Relaxed structures from a DFT study of Hg at the Σ7 (321)[-111] symmetric tilt grain boundary in fcc Al

They can include metastable forms and reference structures, such as a clean host or a free molecule. Learned potentials proposed many of the starting structures, and made any amorphous part.

A periodic cell (Al207Hg), relaxed in r2SCAN with the first 28 atoms held:
208
Lattice="9.2253 -4.3147 0 9.2253 8.6294 0 0 0 28.6391" pbc="T T T"
Al 3.16 0 0.498
Al 10.078 0 0.498
Al 7.772 4.315 0.498
Al 14.691 4.314 0.498
Al 10.19 -2.713 0.655
Al 7.884 1.602 0.655
Al 14.803 1.602 0.655
Al 12.497 5.917 0.655
Al 7.652 -1.274 1.023
Al 5.346 3.041 1.023
Al 12.265 3.041 1.023
Al 9.959 7.356 1.023
Al 5.524 0.343 1.956
Al 12.442 0.342 1.956
Al 10.136 4.657 1.956
Al 17.055 4.657 1.956
Al 3.689 -1.026 26.801
Al 10.607 -1.027 26.801
Al 8.301 3.288 26.801
Al 15.22 3.288 26.801
Al 6.038 -2.318 27.451
Al 3.732 1.997 27.451
Al 10.65 1.996 27.451
Al 8.344 6.311 27.451
Al 5.859 0.366 27.942
Al 12.777 0.365 27.942
Al 10.471 4.68 27.942
Al 17.39 4.68 27.942
Al 5.512 -2.415 2.42
Al 3.207 1.898 2.421
Al 10.123 1.9 2.421
Al 7.82 6.212 2.422
Al 3.193 -0.974 2.983
Al 10.112 -0.973 2.983
Al 7.807 3.344 2.988
Al 14.727 3.34 2.983
Al 0.922 0.582 3.414
Al 7.839 0.586 3.416
Al 5.535 4.899 3.417
Al 12.454 4.899 3.414
Al 7.824 -2.147 3.996
Al 5.519 2.168 3.999
Al 12.439 2.169 3.994
Al 10.131 6.481 3.996
Al 5.515 -0.609 4.57
Al 12.437 -0.609 4.567
Al 10.129 3.705 4.572
Al 17.05 3.702 4.571
Al 3.21 0.917 5.071
Al 10.127 0.92 5.073
Al 7.823 5.232 5.079
Al 14.741 5.233 5.072
Al 10.125 -1.868 5.613
Al 14.743 2.448 5.618
Al 7.82 2.45 5.626
Al 12.432 6.76 5.615
Al 0.911 -0.313 6.139
Al 7.828 -0.307 6.141
Al 5.526 4.006 6.147
Al 12.443 4.005 6.14
Al 7.816 -3.085 6.68
Al 5.512 1.232 6.688
Al 12.43 1.232 6.678
Al 10.125 5.542 6.686
Al 5.517 -1.547 7.212
Al 3.21 2.767 7.199
Al 10.133 2.767 7.222
Al 7.83 7.084 7.218
Al 3.21 -0.016 7.745
Al 10.125 -0.009 7.749
Al 7.826 4.307 7.766
Al 14.746 4.31 7.753
Al 10.12 -2.792 8.274
Al 7.822 1.528 8.294
Al 14.749 1.536 8.283
Al 12.435 5.838 8.282
Al 7.829 -1.245 8.817
Al 5.524 3.072 8.838
Al 12.452 3.073 8.821
Al 10.146 7.386 8.824
Al 12.434 0.294 9.332
Al 5.513 0.282 9.364
Al 10.133 4.599 9.376
Al 17.047 4.608 9.37
Al 3.202 1.835 9.827
Al 5.517 -2.454 9.868
Al 10.14 1.855 9.88
Al 7.836 6.185 9.876
Al 3.232 -0.957 10.435
Al 10.133 -0.95 10.426
Al 14.771 3.376 10.444
Al 7.859 3.371 10.454
Al 0.885 0.585 10.939
Al 7.806 0.579 10.939
Al 5.533 4.919 10.928
Al 12.426 4.902 10.944
Al 7.812 -2.158 11.485
Al 5.529 2.134 11.483
Al 12.447 2.174 11.475
Al 10.144 6.465 11.493
Al 5.504 -0.561 12.238
Al 17.052 3.763 12.249
Al 10.125 3.765 12.262
Hg 12.397 -0.546 12.404
Al 3.193 0.954 12.442
Al 10.087 1.043 12.49
Al 7.841 5.325 12.476
Al 14.753 5.315 12.47
Al 7.753 2.311 13.115
Al 14.728 2.316 13.129
Al 12.417 6.608 13.136
Al 9.984 -2.101 13.175
Al 1.046 -0.437 13.642
Al 7.943 -0.373 13.626
Al 12.582 3.909 13.628
Al 5.693 3.956 13.664
Al 3.718 0.023 14.824
Al 10.61 -0.039 14.842
Al 8.36 4.29 14.826
Al 15.247 4.309 14.832
Al 5.912 -1.6 14.98
Al 10.554 2.685 14.991
Al 8.215 7.007 14.989
Al 3.674 2.73 15.145
Al 10.77 5.581 15.344
Al 8.432 -3.072 15.415
Al 6.16 1.273 15.354
Al 13.063 1.28 15.433
Al 1.366 -0.351 16.295
Al 8.271 -0.356 16.294
Al 5.997 3.981 16.309
Al 12.897 3.983 16.291
Al 10.598 -1.912 16.773
Al 8.301 2.4 16.758
Al 15.219 2.417 16.774
Al 12.908 6.731 16.752
Al 3.694 0.948 17.348
Al 10.62 0.958 17.327
Al 8.32 5.281 17.317
Al 15.228 5.284 17.321
Al 5.967 -0.595 17.761
Al 12.898 -0.595 17.803
Al 10.586 3.718 17.756
Al 17.504 3.716 17.768
Al 8.292 -2.177 18.347
Al 5.991 2.137 18.34
Al 12.908 2.144 18.34
Al 10.605 6.454 18.338
Al 1.372 0.596 18.918
Al 8.293 0.597 18.91
Al 5.993 4.917 18.919
Al 12.905 4.915 18.907
Al 3.683 -0.937 19.425
Al 10.6 -0.932 19.426
Al 8.297 3.384 19.415
Al 15.213 3.386 19.419
Al 5.991 -2.461 19.962
Al 3.687 1.853 19.974
Al 10.605 1.856 19.961
Al 8.3 6.17 19.963
Al 5.983 0.296 20.488
Al 12.903 0.301 20.497
Al 10.596 4.611 20.486
Al 17.512 4.611 20.491
Al 8.3 -1.243 21.032
Al 5.997 3.071 21.032
Al 12.915 3.074 21.029
Al 10.608 7.385 21.03
Al 10.601 -2.786 21.564
Al 8.297 1.531 21.56
Al 15.215 1.532 21.564
Al 12.908 5.843 21.562
Al 3.686 -0.011 22.104
Al 10.605 -0.009 22.103
Al 8.299 4.305 22.101
Al 15.217 4.306 22.101
Al 5.994 -1.546 22.633
Al 3.687 2.769 22.637
Al 10.607 2.769 22.633
Al 8.3 7.084 22.634
Al 8.286 -3.088 23.172
Al 5.981 1.228 23.172
Al 12.899 1.229 23.173
Al 10.593 5.541 23.172
Al 1.388 -0.311 23.719
Al 8.308 -0.31 23.718
Al 6.001 4.004 23.719
Al 12.919 4.003 23.718
Al 10.605 -1.888 24.215
Al 8.299 2.427 24.214
Al 15.217 2.428 24.215
Al 12.912 6.74 24.215
Al 3.669 0.923 24.789
Al 10.587 0.923 24.789
Al 8.282 5.237 24.788
Al 15.2 5.237 24.787
Al 6.015 -0.602 25.281
Al 12.934 -0.6 25.283
Al 10.627 3.714 25.281
Al 17.547 3.714 25.282
Al 8.302 -2.167 25.833
Al 5.996 2.147 25.834
Al 12.915 2.148 25.835
Al 10.607 6.462 25.834
Al 1.396 0.541 26.577
Al 8.315 0.541 26.579
Al 6.009 4.856 26.578
Al 12.927 4.857 26.578

A periodic cell (Al207Hg), relaxed in r2SCAN with the first 28 atoms held:
208
Lattice="9.2253 -4.3147 0 9.2253 8.6294 0 0 0 28.6391" pbc="T T T"
Al 3.16 0 0.498
Al 10.078 0 0.498
Al 7.772 4.315 0.498
Al 14.691 4.314 0.498
Al 10.19 -2.713 0.655
Al 7.884 1.602 0.655
Al 14.803 1.602 0.655
Al 12.497 5.917 0.655
Al 7.652 -1.274 1.023
Al 5.346 3.041 1.023
Al 12.265 3.041 1.023
Al 9.959 7.356 1.023
Al 5.524 0.343 1.956
Al 12.442 0.342 1.956
Al 10.136 4.657 1.956
Al 17.055 4.657 1.956
Al 3.689 -1.026 26.801
Al 10.607 -1.027 26.801
Al 8.301 3.288 26.801
Al 15.22 3.288 26.801
Al 6.038 -2.318 27.451
Al 3.732 1.997 27.451
Al 10.65 1.996 27.451
Al 8.344 6.311 27.451
Al 5.859 0.366 27.942
Al 12.777 0.365 27.942
Al 10.471 4.68 27.942
Al 17.39 4.68 27.942
Al 5.51 -2.415 2.421
Al 3.203 1.899 2.424
Al 10.124 1.899 2.423
Al 7.816 6.214 2.419
Al 3.19 -0.972 2.984
Al 10.11 -0.972 2.986
Al 7.804 3.345 2.983
Al 14.723 3.343 2.985
Al 0.918 0.585 3.418
Al 7.839 0.587 3.415
Al 5.53 4.902 3.419
Al 12.451 4.9 3.414
Al 7.822 -2.145 3.997
Al 5.514 2.172 3.998
Al 12.434 2.169 3.997
Al 10.127 6.485 3.999
Al 5.511 -0.607 4.569
Al 12.43 -0.606 4.573
Al 10.126 3.708 4.571
Al 17.044 3.708 4.571
Al 3.202 0.923 5.074
Al 10.124 0.923 5.078
Al 7.817 5.239 5.073
Al 14.737 5.237 5.075
Al 10.12 -1.86 5.624
Al 7.815 2.456 5.616
Al 14.734 2.452 5.62
Al 12.428 6.768 5.619
Al 0.903 -0.303 6.145
Al 7.824 -0.305 6.138
Al 5.517 4.01 6.143
Al 12.438 4.008 6.143
Al 7.812 -3.08 6.684
Al 5.502 1.236 6.679
Al 12.425 1.233 6.687
Al 10.118 5.552 6.685
Al 5.512 -1.54 7.217
Al 3.203 2.774 7.222
Al 10.129 2.776 7.219
Al 7.817 7.088 7.215
Al 3.199 -0.001 7.754
Al 10.122 -0.002 7.764
Al 7.817 4.319 7.75
Al 14.735 4.31 7.753
Al 10.118 -2.781 8.298
Al 7.813 1.538 8.267
Al 14.734 1.532 8.289
Al 12.425 5.846 8.282
Al 7.824 -1.239 8.818
Al 5.517 3.075 8.824
Al 12.443 3.076 8.824
Al 10.124 7.391 8.827
Al 5.498 0.299 9.358
Al 12.425 0.296 9.376
Al 10.12 4.614 9.373
Al 17.036 4.604 9.363
Al 5.502 -2.45 9.863
Al 3.198 1.873 9.883
Al 10.127 1.875 9.879
Al 7.817 6.188 9.877
Al 3.192 -0.936 10.424
Al 7.835 3.392 10.418
Al 14.76 3.379 10.442
Al 10.143 -0.933 10.462
Al 7.801 0.609 10.887
Al 5.497 4.896 10.941
Al 12.415 4.903 10.936
Al 0.872 0.596 10.96
Al 7.809 -2.182 11.453
Al 5.506 2.151 11.489
Al 12.44 2.152 11.485
Al 10.118 6.474 11.496
Al 5.42 -0.593 12.114
Al 10.133 3.764 12.227
Al 12.416 -0.563 12.255
Al 17.026 3.76 12.255
Al 3.206 1.011 12.482
Al 10.152 1.019 12.483
Al 7.836 5.327 12.473
Al 14.734 5.312 12.469
Al 7.81 2.387 13.042
Al 14.702 2.295 13.104
Al 12.381 6.612 13.111
Al 10.074 -2 13.166
Al 1.028 -0.375 13.637
Hg 7.799 -0.337 13.631
Al 5.666 3.922 13.623
Al 12.57 3.922 13.623
Al 3.709 -0.034 14.829
Al 10.783 0.005 14.822
Al 8.344 4.283 14.828
Al 15.269 4.274 14.811
Al 5.861 -1.671 15.02
Al 3.675 2.675 14.991
Al 10.548 2.696 14.987
Al 8.248 6.989 14.988
Al 13.138 1.286 15.35
Al 10.777 5.564 15.347
Al 8.451 -3.13 15.468
Al 6.076 1.247 15.564
Al 1.385 -0.379 16.299
Al 8.326 -0.357 16.289
Al 5.996 3.972 16.294
Al 12.911 3.965 16.284
Al 10.619 -1.919 16.727
Al 8.304 2.398 16.77
Al 15.237 2.41 16.776
Al 12.903 6.706 16.788
Al 3.702 0.949 17.332
Al 10.622 0.958 17.312
Al 8.325 5.265 17.322
Al 15.242 5.257 17.32
Al 12.895 -0.6 17.748
Al 5.992 -0.618 17.769
Al 10.595 3.709 17.756
Al 17.52 3.698 17.78
Al 8.311 -2.187 18.338
Al 12.917 2.132 18.334
Al 5.994 2.139 18.361
Al 10.608 6.438 18.352
Al 1.384 0.592 18.909
Al 8.304 0.588 18.913
Al 5.996 4.904 18.912
Al 12.914 4.897 18.915
Al 3.693 -0.941 19.425
Al 10.609 -0.941 19.404
Al 8.307 3.374 19.419
Al 15.223 3.373 19.426
Al 6.002 -2.473 19.961
Al 3.691 1.849 19.961
Al 10.612 1.847 19.959
Al 8.305 6.154 19.969
Al 5.99 0.288 20.487
Al 12.907 0.289 20.481
Al 10.603 4.6 20.489
Al 17.524 4.601 20.489
Al 8.31 -1.253 21.029
Al 6.003 3.066 21.032
Al 12.92 3.062 21.029
Al 10.617 7.379 21.031
Al 10.608 -2.791 21.558
Al 8.303 1.523 21.56
Al 15.22 1.522 21.563
Al 12.915 5.837 21.563
Al 3.691 -0.016 22.101
Al 10.61 -0.017 22.096
Al 8.306 4.297 22.103
Al 15.223 4.299 22.102
Al 5.998 -1.553 22.634
Al 3.691 2.763 22.631
Al 10.611 2.762 22.633
Al 8.306 7.076 22.635
Al 8.293 -3.093 23.17
Al 5.985 1.221 23.17
Al 12.903 1.221 23.17
Al 10.599 5.535 23.171
Al 1.393 -0.316 23.716
Al 8.311 -0.317 23.716
Al 6.005 3.998 23.718
Al 12.923 3.999 23.719
Al 10.609 -1.892 24.213
Al 8.302 2.421 24.215
Al 15.222 2.421 24.216
Al 12.915 6.736 24.215
Al 3.672 0.919 24.786
Al 10.591 0.918 24.786
Al 8.286 5.233 24.788
Al 15.204 5.233 24.788
Al 6.019 -0.604 25.282
Al 12.936 -0.604 25.281
Al 10.63 3.711 25.282
Al 17.55 3.711 25.282
Al 8.304 -2.169 25.833
Al 5.997 2.145 25.834
Al 12.916 2.145 25.834
Al 10.61 6.459 25.832
Al 1.397 0.541 26.577
Al 8.315 0.541 26.577
Al 6.01 4.855 26.577
Al 12.929 4.856 26.576

A periodic cell (Al207Hg), relaxed in r2SCAN with the first 28 atoms held:
208
Lattice="9.2253 -4.3147 0 9.2253 8.6294 0 0 0 28.6391" pbc="T T T"
Al 3.16 0 0.498
Al 10.078 0 0.498
Al 7.772 4.315 0.498
Al 14.691 4.314 0.498
Al 10.19 -2.713 0.655
Al 7.884 1.602 0.655
Al 14.803 1.602 0.655
Al 12.497 5.917 0.655
Al 7.652 -1.274 1.023
Al 5.346 3.041 1.023
Al 12.265 3.041 1.023
Al 9.959 7.356 1.023
Al 5.524 0.343 1.956
Al 12.442 0.342 1.956
Al 10.136 4.657 1.956
Al 17.055 4.657 1.956
Al 3.689 -1.026 26.801
Al 10.607 -1.027 26.801
Al 8.301 3.288 26.801
Al 15.22 3.288 26.801
Al 6.038 -2.318 27.451
Al 3.732 1.997 27.451
Al 10.65 1.996 27.451
Al 8.344 6.311 27.451
Al 5.859 0.366 27.942
Al 12.777 0.365 27.942
Al 10.471 4.68 27.942
Al 17.39 4.68 27.942
Al 5.514 -2.417 2.421
Al 3.204 1.899 2.422
Al 10.128 1.898 2.425
Al 7.818 6.213 2.423
Al 3.195 -0.973 2.985
Al 10.116 -0.973 2.988
Al 7.808 3.343 2.983
Al 14.726 3.34 2.985
Al 0.921 0.585 3.417
Al 7.842 0.584 3.415
Al 5.534 4.899 3.418
Al 12.456 4.897 3.415
Al 7.826 -2.147 3.996
Al 5.519 2.17 3.996
Al 12.441 2.165 4.003
Al 10.134 6.484 3.997
Al 5.52 -0.61 4.571
Al 12.438 -0.61 4.575
Al 10.136 3.708 4.572
Al 17.049 3.704 4.569
Al 3.209 0.92 5.077
Al 10.133 0.919 5.083
Al 7.826 5.237 5.076
Al 14.744 5.233 5.073
Al 10.129 -1.864 5.628
Al 7.825 2.456 5.607
Al 14.745 2.45 5.625
Al 12.436 6.763 5.618
Al 0.91 -0.309 6.141
Al 7.832 -0.309 6.141
Al 5.528 4.006 6.148
Al 12.453 4.01 6.146
Al 7.822 -3.093 6.676
Al 5.512 1.23 6.679
Al 12.438 1.231 6.692
Al 10.132 5.55 6.686
Al 5.521 -1.549 7.214
Al 3.217 2.768 7.224
Al 10.145 2.778 7.218
Al 7.832 7.086 7.219
Al 3.197 -0.013 7.748
Al 10.137 -0.006 7.768
Al 7.83 4.314 7.755
Al 14.753 4.313 7.761
Al 7.831 1.548 8.241
Al 10.129 -2.791 8.294
Al 14.752 1.527 8.294
Al 12.442 5.847 8.295
Al 7.833 -1.279 8.796
Al 5.537 3.068 8.83
Al 12.468 3.078 8.823
Al 10.144 7.388 8.831
Al 5.467 0.282 9.331
Al 12.449 0.286 9.38
Al 10.135 4.614 9.368
Al 17.049 4.605 9.377
Al 5.52 -2.451 9.888
Al 3.223 1.85 9.876
Al 10.179 1.892 9.87
Al 7.831 6.189 9.88
Al 7.855 3.422 10.441
Al 10.2 -0.969 10.458
Al 3.239 -0.949 10.471
Al 14.773 3.375 10.456
Al 5.511 4.896 10.95
Al 0.887 0.573 10.95
Hg 7.763 0.567 10.951
Al 12.42 4.89 10.952
Al 7.824 -2.231 11.542
Al 12.46 2.145 11.493
Al 5.482 2.172 11.52
Al 10.127 6.456 11.502
Al 10.123 3.746 12.242
Al 12.429 -0.553 12.267
Al 17.028 3.721 12.263
Al 5.43 -0.592 12.36
Al 3.203 1.014 12.48
Al 10.183 1.02 12.504
Al 7.838 5.301 12.486
Al 14.733 5.307 12.485
Al 10.095 -2.02 13.131
Al 14.714 2.276 13.139
Al 7.834 2.299 13.223
Al 12.358 6.57 13.156
Al 1.032 -0.387 13.63
Al 5.67 3.903 13.635
Al 12.568 3.887 13.636
Al 7.976 -0.435 13.694
Al 3.719 -0.03 14.821
Al 10.641 -0.028 14.843
Al 15.262 4.289 14.828
Al 8.35 4.331 14.855
Al 5.925 -1.63 15.02
Al 3.622 2.691 14.988
Al 10.53 2.696 14.997
Al 8.246 7.026 15.008
Al 13.072 1.257 15.347
Al 8.459 -3.052 15.378
Al 6.154 1.248 15.351
Al 10.772 5.569 15.377
Al 1.369 -0.354 16.29
Al 8.293 -0.351 16.325
Al 5.979 3.957 16.29
Al 12.901 3.958 16.292
Al 10.606 -1.92 16.768
Al 8.291 2.403 16.759
Al 15.213 2.396 16.758
Al 12.906 6.716 16.768
Al 3.702 0.955 17.315
Al 10.618 0.964 17.323
Al 8.306 5.277 17.337
Al 15.23 5.268 17.325
Al 5.969 -0.602 17.767
Al 12.889 -0.601 17.753
Al 10.582 3.716 17.757
Al 17.503 3.715 17.762
Al 8.297 -2.185 18.347
Al 5.988 2.133 18.337
Al 12.909 2.134 18.338
Al 10.601 6.448 18.341
Al 1.377 0.591 18.911
Al 8.294 0.597 18.918
Al 5.985 4.907 18.91
Al 12.904 4.906 18.91
Al 3.682 -0.936 19.42
Al 10.602 -0.936 19.419
Al 8.295 3.379 19.418
Al 15.215 3.377 19.418
Al 5.99 -2.465 19.963
Al 3.685 1.85 19.958
Al 10.604 1.852 19.962
Al 8.297 6.167 19.967
Al 5.982 0.292 20.489
Al 12.9 0.292 20.486
Al 10.594 4.608 20.487
Al 17.514 4.606 20.489
Al 8.302 -1.247 21.03
Al 5.994 3.068 21.027
Al 12.913 3.068 21.028
Al 10.608 7.382 21.029
Al 10.603 -2.788 21.559
Al 8.295 1.528 21.563
Al 15.213 1.526 21.56
Al 12.907 5.841 21.561
Al 3.687 -0.013 22.1
Al 10.604 -0.013 22.101
Al 8.298 4.302 22.1
Al 15.216 4.302 22.101
Al 5.993 -1.549 22.634
Al 3.687 2.766 22.631
Al 10.605 2.767 22.632
Al 8.299 7.081 22.634
Al 8.287 -3.09 23.171
Al 5.98 1.225 23.17
Al 12.898 1.224 23.169
Al 10.592 5.54 23.17
Al 1.388 -0.314 23.716
Al 8.306 -0.314 23.718
Al 5.999 4.002 23.717
Al 12.918 4.002 23.717
Al 10.606 -1.89 24.214
Al 8.298 2.425 24.215
Al 15.217 2.425 24.213
Al 12.911 6.739 24.213
Al 3.669 0.921 24.787
Al 10.587 0.921 24.787
Al 8.281 5.236 24.786
Al 15.2 5.235 24.788
Al 6.015 -0.601 25.281
Al 12.933 -0.603 25.279
Al 10.627 3.713 25.281
Al 17.547 3.713 25.281
Al 8.303 -2.168 25.834
Al 5.995 2.146 25.834
Al 12.914 2.147 25.833
Al 10.608 6.461 25.834
Al 1.396 0.541 26.578
Al 8.315 0.541 26.578
Al 6.008 4.857 26.576
Al 12.928 4.855 26.579

A slab (Al207Hg), relaxed in r2SCAN with the first 28 atoms held:
208
Lattice="9.2253 -4.3147 0 9.2253 8.6294 0 0 0 40.41" pbc="T T F"
Al 3.699 -1.027 18.576
Al 10.617 -1.028 18.576
Al 8.311 3.287 18.576
Al 15.23 3.287 18.576
Al 6.041 -2.307 19.231
Al 3.735 2.008 19.231
Al 10.653 2.007 19.231
Al 8.347 6.322 19.231
Al 5.866 0.366 19.706
Al 12.784 0.365 19.706
Al 10.478 4.68 19.706
Al 17.397 4.68 19.706
Al 3.16 0.007 20.897
Al 10.079 0.006 20.897
Al 7.773 4.321 20.897
Al 14.691 4.321 20.897
Al 10.193 -2.699 21.047
Al 7.887 1.616 21.047
Al 14.806 1.616 21.047
Al 12.5 5.931 21.047
Al 7.665 -1.25 21.427
Al 5.358 3.065 21.427
Al 12.277 3.064 21.427
Al 9.971 7.379 21.427
Al 5.53 0.361 22.353
Al 12.448 0.361 22.353
Al 10.142 4.676 22.353
Al 17.061 4.675 22.353
Al 3.775 0.061 6.535
Al 8.402 4.376 6.52
Al 15.307 4.384 6.521
Al 5.987 -1.528 6.983
Al 3.735 2.762 7.004
Al 10.636 2.855 7.042
Al 8.286 7.092 6.981
Al 8.327 -3.061 7.534
Al 6.032 1.249 7.543
Al 12.86 1.209 7.453
Al 10.642 5.588 7.541
Al 1.388 -0.293 7.886
Al 6.023 4.011 7.893
Al 12.951 4.039 7.917
Al 8.278 -0.333 8.014
Al 10.609 -1.839 8.45
Al 8.313 2.429 8.515
Al 15.184 2.418 8.49
Al 12.924 6.761 8.541
Al 10.581 0.882 9.021
Al 3.704 0.915 9.139
Al 8.313 5.221 9.127
Al 15.237 5.223 9.133
Al 12.926 -0.625 9.63
Al 17.546 3.664 9.644
Al 6.011 -0.636 9.662
Al 10.629 3.684 9.665
Al 12.919 2.151 10.123
Al 8.326 -2.183 10.182
Al 6.022 2.153 10.168
Al 10.629 6.467 10.164
Al 1.392 0.593 10.64
Al 8.315 0.587 10.69
Al 6.002 4.894 10.65
Al 12.932 4.899 10.673
Al 3.707 -0.959 11.21
Al 10.63 -0.954 11.178
Al 15.24 3.347 11.189
Al 8.33 3.362 11.205
Al 10.632 1.816 11.728
Al 6.018 -2.488 11.766
Al 3.708 1.835 11.76
Al 8.321 6.143 11.766
Al 6.017 0.297 12.3
Al 12.93 0.301 12.276
Al 10.628 4.613 12.306
Al 17.551 4.604 12.298
Al 8.321 -1.245 12.832
Al 6.017 3.071 12.825
Al 12.934 3.065 12.816
Al 10.63 7.389 12.823
Al 10.624 -2.792 13.327
Al 8.323 1.525 13.346
Al 15.234 1.518 13.333
Al 12.929 5.836 13.347
Al 3.701 -0.015 13.886
Al 10.625 -0.019 13.873
Al 8.313 4.292 13.888
Al 15.234 4.291 13.883
Al 6.008 -1.555 14.422
Al 3.703 2.767 14.42
Al 10.623 2.759 14.421
Al 8.316 7.076 14.428
Al 8.3 -3.091 14.958
Al 5.995 1.226 14.96
Al 12.913 1.225 14.957
Al 10.607 5.541 14.962
Al 1.397 -0.315 15.501
Al 8.319 -0.315 15.505
Al 6.012 4 15.503
Al 12.927 3.998 15.5
Al 10.61 -1.891 15.989
Al 8.307 2.421 16.002
Al 15.227 2.419 15.996
Al 12.918 6.735 16
Al 3.676 0.924 16.572
Al 10.595 0.92 16.573
Al 8.292 5.235 16.57
Al 15.211 5.235 16.572
Al 6.022 -0.602 17.057
Al 12.941 -0.601 17.059
Al 10.635 3.714 17.059
Al 17.555 3.715 17.062
Al 8.305 -2.164 17.615
Al 6 2.151 17.614
Al 12.918 2.152 17.614
Al 10.612 6.468 17.618
Al 6.017 4.858 18.347
Al 12.936 4.857 18.344
Al 1.405 0.543 18.351
Al 8.324 0.541 18.352
Al 5.524 -2.398 22.803
Al 3.216 1.914 22.8
Al 10.136 1.915 22.801
Al 7.828 6.229 22.804
Al 3.206 -0.96 23.376
Al 10.125 -0.961 23.375
Al 7.818 3.355 23.374
Al 14.738 3.354 23.374
Al 0.936 0.595 23.803
Al 7.856 0.595 23.796
Al 5.547 4.911 23.8
Al 12.468 4.91 23.797
Al 7.84 -2.138 24.385
Al 5.534 2.178 24.383
Al 12.451 2.176 24.384
Al 10.146 6.49 24.389
Al 5.536 -0.601 24.957
Al 12.453 -0.603 24.95
Al 10.144 3.711 24.958
Al 17.065 3.712 24.956
Al 3.232 0.932 25.452
Al 10.148 0.929 25.457
Al 7.842 5.244 25.457
Al 14.764 5.247 25.453
Al 10.154 -1.859 25.999
Al 7.846 2.454 26.002
Al 14.764 2.455 26.002
Al 12.461 6.77 25.999
Al 0.941 -0.303 26.53
Al 7.859 -0.304 26.526
Al 5.552 4.007 26.522
Al 12.47 4.012 26.518
Al 7.854 -3.077 27.066
Al 5.548 1.233 27.071
Al 12.459 1.233 27.06
Al 10.158 5.549 27.072
Al 5.56 -1.541 27.612
Al 3.25 2.771 27.596
Al 10.163 2.769 27.614
Al 7.866 7.088 27.601
Al 3.258 -0.004 28.123
Al 10.174 -0.001 28.133
Al 7.866 4.313 28.132
Al 14.789 4.321 28.122
Al 14.785 1.527 28.649
Al 10.171 -2.776 28.657
Al 7.863 1.53 28.663
Al 12.481 5.844 28.662
Al 7.876 -1.25 29.218
Al 5.566 3.061 29.219
Al 12.48 3.074 29.188
Al 10.181 7.377 29.217
Al 12.471 0.275 29.74
Al 5.559 0.284 29.772
Al 10.163 4.594 29.766
Al 17.091 4.604 29.756
Al 3.254 1.833 30.245
Al 5.558 -2.465 30.273
Al 10.164 1.839 30.292
Al 7.863 6.167 30.262
Al 3.263 -0.943 30.779
Al 10.173 -0.925 30.802
Al 7.857 3.376 30.791
Al 14.801 3.383 30.753
Al 0.948 0.616 31.294
Al 7.867 0.608 31.311
Al 5.546 4.921 31.3
Al 12.469 4.929 31.304
Al 12.478 2.165 31.796
Al 7.84 -2.178 31.903
Al 5.537 2.128 31.919
Al 10.15 6.459 31.895
Al 12.456 -0.667 32.439
Al 5.541 -0.622 32.548
Al 10.137 3.723 32.506
Al 17.107 3.73 32.514
Al 3.259 0.925 32.897
Al 14.77 5.25 32.917
Al 7.866 5.274 32.905
Al 10.211 0.974 33.021
Al 14.827 2.524 33.394
Al 10.136 -1.854 33.459
Al 7.837 2.476 33.469
Al 12.437 6.763 33.466
Al 1.015 -0.253 33.905
Al 7.928 -0.253 33.901
Al 12.506 4.02 33.932
Al 5.627 4.066 33.915
Hg 12.545 1.25 34.648
